Relaxed structures: amorphous Ta92Ge8 oxide

A learned potential made each cell by melting and quenching, and DFT then relaxed it at 0 K.

A cell of the glass, with its volume free (Ge3O71Ta26), relaxed in r2SCAN+rVV10:
100
Lattice="11.1848 0 0 0 11.1848 0 0 0 11.1848" pbc="T T T"
O 6.792 8.122 0.091
O 5.17 9.897 0.122
Ta 0.109 7.986 0.163
Ge 0.543 5.017 0.283
O 4.225 7.665 0.442
O 8.074 1.868 0.469
O 10.752 0.806 0.607
Ta 4.333 0.28 0.77
O 1.021 9.424 0.903
O 10.916 3.642 1.022
O 9.555 8.155 1.027
O 2.469 0.551 1.13
O 0.856 6.488 1.249
Ta 7.798 6.907 1.181
O 5.694 1.212 1.581
O 6.104 6.22 1.702
Ta 5.263 8.538 1.746
Ta 0.727 11.16 1.857
O 8.256 10.617 1.989
Ta 7.602 1.113 2.15
O 3.239 5.361 2.267
O 4.247 10.082 2.392
O 7.064 8.619 2.496
O 10.605 10.059 2.8
O 9.193 1.898 2.879
O 0.758 1.755 3.022
Ta 10.416 3.337 2.962
O 8.77 6.964 2.96
Ta 9.004 9.015 2.967
O 5.555 3.663 3.06
O 8.916 4.501 3.084
Ta 5.043 5.329 3.123
O 0.587 4.79 3.213
O 4.383 7.795 3.272
O 1.943 10.677 3.498
Ta 2.024 5.919 3.573
O 1.828 7.798 3.553
O 6.872 0.776 3.917
Ta 3.123 9.22 3.962
O 4.046 1.067 4.182
O 6.43 6.066 4.247
Ta 2.257 1.569 4.348
Ta 8.204 5.583 4.547
O 3.734 5.611 4.697
O 9.073 8.836 4.805
O 2.627 3.314 4.88
O 10.465 3.341 4.925
O 4.844 9.907 5.094
Ta 5.634 0.582 5.254
O 9.89 6.126 5.491
O 7.777 4.161 5.635
O 1.475 5.531 5.564
O 2.652 9.087 5.762
O 1.703 0.895 5.929
O 5.71 2.352 5.951
Ta 11.09 4.566 6.18
O 7.619 6.923 6.231
Ta 3.24 4.619 6.392
O 7.047 11.163 6.486
O 10.212 0.861 6.695
O 5.028 7.677 6.698
Ta 9.328 7.882 6.661
O 5.216 5.026 6.862
O 0.092 7.977 6.878
O 0.978 3.22 7.002
Ta 4.217 9.319 6.983
O 4.441 0.214 7.105
Ta 6.761 3.377 7.191
Ge 6.24 6.477 7.322
O 3.57 3.081 7.367
O 8.965 9.55 7.413
Ta 8.643 0.282 7.476
O 8.117 2.195 7.508
Ta 0.737 1.382 7.656
O 10.193 4.693 7.804
O 2.439 5.576 7.834
O 0.664 10.605 8.04
O 7.387 5.001 8.179
O 2.788 8.883 8.215
O 9.21 7.008 8.329
Ta 0.897 8.83 8.333
Ta 4.181 1.578 8.412
O 2.333 1.302 8.682
O 5.729 2.689 8.665
O 5.153 9.5 8.706
O 6.587 7.274 8.858
O 11.021 1.933 9.214
Ta 9.051 5.294 9.256
O 8.762 0.42 9.396
O 4.265 6.564 9.403
Ge 2.614 6.061 9.521
O 10.765 8.861 9.755
O 9.138 3.512 9.933
O 1.534 7.437 9.858
Ta 5.303 8.118 9.975
O 4.376 1.04 10.24
O 10.627 5.923 10.395
Ta 9.586 1.734 10.482
O 2.028 4.727 10.536
O 8.167 5.765 11

A cell of the glass, with its volume free (Ge3O71Ta26), relaxed in r2SCAN+rVV10:
100
Lattice="11.2118 0 0 0 11.2118 0 0 0 11.2118" pbc="T T T"
Ta 6.04 10.998 0.113
Ta 0.18 4.806 0.362
Ta 4.972 7.649 0.464
O 3.223 3.004 0.577
O 10.233 6.466 0.698
O 6.094 9.176 0.666
O 0.423 8.838 0.801
Ta 2.938 1.143 0.872
O 9.713 11.009 0.995
O 4.323 11.108 1.014
O 1.736 5.074 1.35
O 1.279 0.419 1.405
O 7.205 0.529 1.398
Ta 3.656 4.659 1.365
O 7.963 5.184 1.463
O 10.59 3.645 1.67
O 5.446 3.673 1.736
O 5.129 6.147 1.784
O 3.909 8.404 1.844
Ge 6.429 4.998 2.261
Ta 0.468 10.026 2.276
Ta 8.699 0.274 2.622
O 3.57 1.648 2.787
O 8.969 2.013 3.151
O 2.058 9.828 3.172
O 3.37 4.531 3.255
O 11.057 8.361 3.324
O 10.39 10.894 3.425
Ta 10.424 3.419 3.526
O 7.743 10.109 3.588
O 2.649 6.984 3.713
Ta 3.536 8.632 3.702
O 0.752 4.5 3.807
O 6.717 5.576 3.856
O 4.525 10.474 4.055
O 5.455 8.273 4.175
Ta 4.26 1.16 4.397
O 9.348 4.617 4.371
Ta 2.276 5.334 4.612
O 0.116 2.169 4.674
O 6.213 0.64 4.805
Ta 6.307 9.805 4.845
Ta 10.763 7.735 5.013
O 9.046 7.044 5.061
Ta 7.863 5.492 5.347
O 2.677 0.836 5.397
O 7.307 3.64 5.493
O 4.937 2.549 5.554
O 0.843 6.507 5.554
O 2.903 8.925 5.553
O 8.518 1.16 5.799
O 3.775 5.469 5.855
O 2.154 3.633 5.961
Ta 1.3 1.868 6.102
O 10.496 9.269 6.069
Ta 6.789 2.02 6.215
O 6.531 6.609 6.274
O 7.729 9.847 6.279
Ta 9.537 10.916 6.457
O 11.151 0.607 6.732
O 5.419 9.473 6.678
Ge 3.681 9.2 7.066
O 8.348 5.319 7.338
Ta 3.707 4.322 7.355
O 6.093 0.603 7.572
O 3.305 10.764 7.775
O 7.295 2.783 7.908
O 3.515 7.67 7.897
O 1.63 2.189 7.975
O 4.184 2.559 8.045
O 5.25 5.196 8.105
Ta 6.826 6.264 8.085
O 10.27 3.1 8.186
Ta 6.876 10.059 8.218
O 8.868 10.935 8.195
O 6.98 8.16 8.449
O 2.58 5.216 8.493
Ta 4.303 0.838 8.856
Ge 0.39 2.394 9.149
Ta 8.617 3.39 9.084
O 1.231 8.256 9.247
O 5.303 10.253 9.371
Ta 2.659 6.969 9.474
O 7.431 4.935 9.611
O 9.31 7.194 9.737
O 11.102 0.856 9.771
O 10.221 9.562 9.949
O 7.608 10.55 10.099
O 2.9 0.879 10.182
O 8.678 1.885 10.164
Ta 9.489 0.014 10.29
O 5.512 1.338 10.283
O 0.952 6.205 10.337
O 9.633 4.497 10.447
O 3.785 8.275 10.353
O 0.866 3.407 10.463
Ta 10.989 7.875 10.476
O 6.68 6.884 10.899
O 3.695 5.938 10.998
Ta 8.403 6.01 10.989
